Relaxed structures: Fm-3m Au(111) on Pna21 MgSiN2(010)

10 cells of Au(111) on 3 of MgSiN2(010), with [1-21] along [100]; the film is strained by +4.5% and +2.6% in the plane and −4.6% along its normal. The learned potential PET-MAD placed the film on the substrate, for up to three pairs of terminations. DFT then relaxed up to 6 Å on each side of the interface, with the rest of the substrate held and the rest of the film rigid, and the same atoms of each slab alone.

The interface (Au50Mg36N72Si36), relaxed in r2SCAN+rVV10:
194
Lattice="0 5.2609 0 -14.9217 0 0 0 0 43.2" pbc="T T F"
N -12.028 2.103 6.965
N -7.054 2.103 6.965
N -2.08 2.103 6.965
Mg -10.006 2.171 7.122
Mg -5.032 2.171 7.122
Mg -0.058 2.171 7.122
N -14.2 0.272 7.361
N -9.226 0.272 7.361
N -4.252 0.272 7.361
Si -12.575 0.647 7.458
Si -7.601 0.647 7.458
Si -2.627 0.647 7.458
N -11.72 4.99 8.588
N -6.746 4.99 8.588
N -1.772 4.99 8.588
Mg -12.447 3.116 8.699
Mg -7.473 3.116 8.699
Mg -2.499 3.116 8.699
Si -9.989 4.886 8.76
Si -5.016 4.886 8.76
Si -0.042 4.886 8.76
N -14.544 3.203 8.942
N -9.571 3.203 8.942
N -4.597 3.203 8.942
N -14.539 0.575 10.181
N -9.565 0.575 10.181
N -4.591 0.575 10.181
Mg -12.431 0.452 10.423
Mg -7.457 0.452 10.423
Mg -2.483 0.452 10.423
Si -10.015 2.266 10.358
Si -5.042 2.266 10.358
Si -0.068 2.266 10.358
N -11.742 2.385 10.552
N -6.768 2.385 10.552
N -1.794 2.385 10.552
N -14.225 2.888 11.786
N -9.251 2.888 11.786
N -4.277 2.888 11.786
Si -12.499 3 11.981
Si -7.525 3 11.981
Si -2.551 3 11.981
Mg -9.95 4.82 11.964
Mg -4.976 4.82 11.964
Mg -0.003 4.82 11.964
N -12.052 4.688 12.173
N -7.078 4.688 12.173
N -2.104 4.688 12.173
N -12.052 2.057 13.393
N -7.078 2.057 13.393
N -2.104 2.057 13.393
Si -12.499 0.37 13.586
Si -7.525 0.37 13.586
Si -2.551 0.37 13.586
Mg -9.95 2.189 13.603
Mg -4.976 2.189 13.603
Mg -0.003 2.189 13.603
N -14.228 0.257 13.778
N -9.254 0.257 13.778
N -4.28 0.257 13.778
N -11.741 5.004 15.011
N -6.767 5.004 15.011
N -1.793 5.004 15.011
Mg -12.437 3.072 15.186
Mg -7.463 3.072 15.186
Mg -2.489 3.072 15.186
Si -10.012 4.891 15.203
Si -5.038 4.891 15.203
Si -0.065 4.891 15.203
N -14.539 3.204 15.396
N -9.565 3.204 15.396
N -4.591 3.204 15.396
N -14.539 0.573 16.616
N -9.565 0.573 16.616
N -4.591 0.573 16.616
Mg -12.437 0.441 16.826
Mg -7.463 0.441 16.826
Mg -2.489 0.441 16.826
Si -10.012 2.261 16.809
Si -5.038 2.261 16.809
Si -0.065 2.261 16.809
N -11.741 2.373 17.001
N -6.767 2.373 17.001
N -1.793 2.373 17.001
N -14.228 2.888 18.234
N -9.254 2.888 18.234
N -4.28 2.888 18.234
Si -12.499 3 18.426
Si -7.525 3 18.426
Si -2.551 3 18.426
Mg -9.95 4.82 18.409
Mg -4.976 4.82 18.409
Mg -0.003 4.82 18.409
N -12.052 4.688 18.619
N -7.078 4.688 18.619
N -2.104 4.688 18.619
N -12.052 2.057 19.839
N -7.078 2.057 19.839
N -2.104 2.057 19.839
Si -12.5 0.367 20.036
Si -7.529 0.369 20.026
Si -2.547 0.373 20.035
Mg -4.978 2.186 20.037
Mg -0.002 2.193 20.041
Mg -9.949 2.184 20.061
N -9.257 0.242 20.224
N -14.23 0.266 20.222
N -4.276 0.261 20.225
N -6.766 5.008 21.445
N -11.747 4.992 21.462
N -1.791 5.028 21.472
Mg -12.439 3.058 21.646
Mg -7.466 3.087 21.631
Mg -2.472 3.087 21.621
Si -5.041 4.894 21.642
Si -10.02 4.881 21.654
Si -0.055 4.915 21.658
N -14.553 3.218 21.819
N -4.595 3.204 21.813
N -9.563 3.197 21.887
N -9.554 0.566 23.036
N -14.489 0.607 23.056
N -4.617 0.579 23.065
Mg -7.488 0.492 23.223
Si -5.036 2.266 23.229
Si -0.03 2.281 23.247
Mg -12.392 0.438 23.326
Mg -2.535 0.49 23.279
Si -9.999 2.222 23.292
N -11.719 2.334 23.486
N -6.751 2.375 23.451
N -1.763 2.354 23.463
N -14.181 3.009 24.596
N -4.253 3.006 24.564
N -9.209 2.764 24.743
Si -2.585 3.191 24.7
Si -7.508 3.044 24.849
Si -12.492 3.141 24.787
N -7.26 4.733 24.948
N -2.024 4.743 24.945
Mg -9.719 4.814 24.868
Mg -5.143 4.851 24.86
Mg -0.008 4.898 24.856
N -11.821 4.68 25.001
Au -9.729 2.238 26.915
Au -2.103 0.034 27.047
Au -6.484 2.472 26.996
Au -0.515 2.538 27.047
Au -7.851 5.235 27.042
Au -12.568 2.418 27.131
Au -3.454 2.54 27.053
Au -11.312 5.072 27.103
Au -14.127 5.229 27.364
Au -4.954 5.248 27.428
Au -9.53 4.218 29.181
Au -8.074 1.605 29.331
Au -10.947 1.58 29.361
Au -2.069 1.574 29.362
Au -5.095 1.796 29.45
Au -6.635 4.235 29.432
Au -0.633 4.206 29.44
Au -13.994 1.718 29.488
Au -12.488 4.226 29.482
Au -3.493 4.212 29.457
Au -12.514 0.738 31.673
Au -9.53 0.738 31.673
Au -6.545 0.738 31.673
Au -3.561 0.738 31.673
Au -0.577 0.738 31.673
Au -14.006 3.368 31.673
Au -11.022 3.368 31.673
Au -8.038 3.368 31.673
Au -5.053 3.368 31.673
Au -2.069 3.368 31.673
Au -12.514 2.482 33.932
Au -9.53 2.482 33.932
Au -6.546 2.482 33.932
Au -3.561 2.482 33.932
Au -0.577 2.482 33.932
Au -14.006 5.112 33.932
Au -11.022 5.112 33.932
Au -8.038 5.112 33.932
Au -5.053 5.112 33.932
Au -2.069 5.112 33.932
Au -14.006 1.597 36.234
Au -11.021 1.597 36.234
Au -8.037 1.597 36.234
Au -5.053 1.597 36.234
Au -2.068 1.597 36.234
Au -12.513 4.227 36.234
Au -9.529 4.227 36.234
Au -6.545 4.227 36.234
Au -3.56 4.227 36.234
Au -0.576 4.227 36.234

The strained slab of Fm-3m Au(111) alone (Au50), relaxed in r2SCAN+rVV10:
50
Lattice="0 5.2609 0 -14.9217 0 0 0 0 22.4" pbc="T T F"
Au -12.525 2.546 6.681
Au -9.541 2.546 6.681
Au -6.556 2.546 6.681
Au -3.572 2.546 6.681
Au -0.588 2.546 6.681
Au -14.017 5.176 6.681
Au -11.033 5.176 6.681
Au -8.048 5.176 6.681
Au -5.064 5.176 6.681
Au -2.08 5.176 6.681
Au -14.019 1.66 8.949
Au -11.034 1.66 8.949
Au -8.05 1.66 8.949
Au -5.066 1.66 8.949
Au -2.081 1.66 8.949
Au -12.526 4.29 8.949
Au -9.542 4.29 8.949
Au -6.558 4.29 8.949
Au -3.573 4.29 8.949
Au -0.589 4.29 8.949
Au -12.527 0.767 11.198
Au -9.543 0.767 11.198
Au -6.559 0.767 11.198
Au -3.574 0.767 11.198
Au -0.59 0.767 11.198
Au -14.019 3.397 11.198
Au -11.035 3.397 11.198
Au -8.051 3.397 11.198
Au -5.066 3.397 11.198
Au -2.082 3.397 11.198
Au -12.527 2.511 13.457
Au -9.543 2.511 13.457
Au -6.559 2.511 13.457
Au -3.574 2.511 13.457
Au -0.59 2.511 13.457
Au -14.02 5.141 13.457
Au -11.035 5.141 13.457
Au -8.051 5.141 13.457
Au -5.066 5.141 13.457
Au -2.082 5.141 13.457
Au -14.019 1.626 15.758
Au -11.034 1.626 15.758
Au -8.05 1.626 15.758
Au -5.066 1.626 15.758
Au -2.081 1.626 15.758
Au -12.527 4.256 15.758
Au -9.542 4.256 15.758
Au -6.558 4.256 15.758
Au -3.574 4.256 15.758
Au -0.589 4.256 15.758

The interface (Au50Mg36N72Si36), relaxed in r2SCAN+rVV10:
194
Lattice="0 5.2609 0 -14.9217 0 0 0 0 43.2" pbc="T T F"
N -14.253 2.891 6.954
N -9.279 2.891 6.954
N -4.306 2.891 6.954
Mg -9.999 4.757 7.109
Mg -5.025 4.757 7.109
Mg -0.051 4.757 7.109
Si -12.716 3.144 7.433
Si -7.742 3.144 7.433
Si -2.768 3.144 7.433
N -12.012 4.677 7.375
N -7.038 4.677 7.375
N -2.064 4.677 7.375
N -12.038 2.048 8.557
N -7.064 2.048 8.557
N -2.09 2.048 8.557
Si -12.505 0.367 8.742
Si -7.532 0.367 8.742
Si -2.558 0.367 8.742
Mg -9.982 2.175 8.726
Mg -5.009 2.175 8.726
Mg -0.035 2.175 8.726
N -14.232 0.256 8.928
N -9.258 0.256 8.928
N -4.284 0.256 8.928
N -11.746 5.019 10.181
N -6.772 5.019 10.181
N -1.798 5.019 10.181
Mg -12.438 3.079 10.38
Mg -7.464 3.079 10.38
Mg -2.49 3.079 10.38
Si -10.015 4.893 10.361
Si -5.041 4.893 10.361
Si -0.067 4.893 10.361
N -14.549 3.203 10.555
N -9.575 3.203 10.555
N -4.601 3.203 10.555
N -14.541 0.576 11.774
N -9.567 0.576 11.774
N -4.593 0.576 11.774
Mg -12.437 0.441 11.988
Mg -7.463 0.441 11.988
Mg -2.489 0.441 11.988
Si -10.012 2.261 11.972
Si -5.038 2.261 11.972
Si -0.065 2.261 11.972
N -11.741 2.373 12.164
N -6.767 2.373 12.164
N -1.793 2.373 12.164
N -14.228 2.888 13.396
N -9.254 2.888 13.396
N -4.28 2.888 13.396
Si -12.499 3 13.589
Si -7.525 3 13.589
Si -2.551 3 13.589
Mg -9.95 4.82 13.572
Mg -4.976 4.82 13.572
Mg -0.003 4.82 13.572
N -12.052 4.688 13.781
N -7.078 4.688 13.781
N -2.104 4.688 13.781
N -12.052 2.057 15.002
N -7.078 2.057 15.002
N -2.104 2.057 15.002
Si -12.499 0.37 15.194
Si -7.525 0.37 15.194
Si -2.551 0.37 15.194
Mg -9.95 2.189 15.211
Mg -4.976 2.189 15.211
Mg -0.003 2.189 15.211
N -14.228 0.257 15.386
N -9.254 0.257 15.386
N -4.28 0.257 15.386
N -11.741 5.004 16.619
N -6.767 5.004 16.619
N -1.793 5.004 16.619
Mg -12.437 3.072 16.794
Mg -7.463 3.072 16.794
Mg -2.489 3.072 16.794
Si -10.012 4.891 16.811
Si -5.038 4.891 16.811
Si -0.065 4.891 16.811
N -14.539 3.204 17.004
N -9.565 3.204 17.004
N -4.591 3.204 17.004
N -14.539 0.573 18.224
N -9.565 0.573 18.224
N -4.591 0.573 18.224
Mg -12.437 0.441 18.434
Mg -7.463 0.441 18.434
Mg -2.489 0.441 18.434
Si -10.012 2.261 18.417
Si -5.038 2.261 18.417
Si -0.065 2.261 18.417
N -11.741 2.373 18.609
N -6.767 2.373 18.609
N -1.793 2.373 18.609
N -14.228 2.888 19.842
N -9.254 2.888 19.842
N -4.28 2.888 19.842
Si -12.5 3 20.038
Si -7.522 2.999 20.031
Si -2.551 3.003 20.037
Mg -9.951 4.815 20.01
Mg -4.983 4.814 20.01
Mg 0 4.821 20.019
N -12.052 4.688 20.235
N -7.083 4.686 20.22
N -2.097 4.69 20.226
N -7.072 2.053 21.436
N -12.049 2.06 21.456
N -2.118 2.064 21.459
Si -7.521 0.368 21.635
Si -2.556 0.368 21.639
Mg -9.95 2.178 21.633
Si -12.496 0.37 21.651
Mg -4.961 2.183 21.668
Mg -0.012 2.191 21.669
N -9.255 0.246 21.824
N -4.283 0.235 21.814
N -14.226 0.254 21.84
N -6.763 4.993 23.048
N -11.726 5 23.078
N -1.801 4.998 23.062
Mg -7.456 3.072 23.217
Mg -12.455 3.089 23.261
Mg -2.535 3.09 23.276
Si -10.002 4.879 23.255
Si -5.039 4.907 23.264
Si -0.081 4.892 23.264
N -9.515 3.208 23.446
N -14.505 3.226 23.474
N -4.603 3.228 23.502
N -14.536 0.59 24.637
N -9.467 0.562 24.621
N -4.56 0.625 24.602
Si -10.081 2.151 24.671
Si -5.163 2.217 24.811
Si -0.103 2.245 24.822
Mg -12.503 0.436 24.891
Mg -7.437 0.385 24.884
Mg -2.501 0.486 24.872
N -11.717 2.303 24.967
N -6.855 2.326 24.976
N -1.78 2.382 24.994
Au -7.876 2.836 26.834
Au -9.402 0.103 27.046
Au -0.31 0.067 27.024
Au -13.944 2.743 26.988
Au -10.857 2.788 27.026
Au -4.798 2.74 27.146
Au -2.005 2.907 27.072
Au -3.466 0.095 27.335
Au -6.329 5.235 27.322
Au -12.352 5.212 27.438
Au -9.297 3.534 29.228
Au -10.767 0.945 29.444
Au -13.88 1.006 29.445
Au -7.906 0.963 29.375
Au -1.81 0.986 29.359
Au -0.397 3.649 29.385
Au -4.906 0.988 29.511
Au -12.331 3.41 29.469
Au -6.386 3.494 29.468
Au -3.328 3.532 29.474
Au -12.328 1.82 31.687
Au -9.343 1.82 31.687
Au -6.359 1.82 31.687
Au -3.375 1.82 31.687
Au -0.39 1.82 31.687
Au -13.82 4.45 31.687
Au -10.835 4.45 31.687
Au -7.851 4.45 31.687
Au -4.867 4.45 31.687
Au -1.883 4.45 31.687
Au -12.328 0.076 33.946
Au -9.344 0.076 33.946
Au -6.359 0.076 33.946
Au -3.375 0.076 33.946
Au -0.391 0.076 33.946
Au -13.82 2.706 33.946
Au -10.836 2.706 33.946
Au -7.851 2.706 33.946
Au -4.867 2.706 33.946
Au -1.883 2.706 33.946
Au -13.819 0.961 36.248
Au -10.835 0.961 36.248
Au -7.851 0.961 36.248
Au -4.866 0.961 36.248
Au -1.882 0.961 36.248
Au -12.327 3.591 36.248
Au -9.343 3.591 36.248
Au -6.358 3.591 36.248
Au -3.374 3.591 36.248
Au -0.39 3.591 36.248
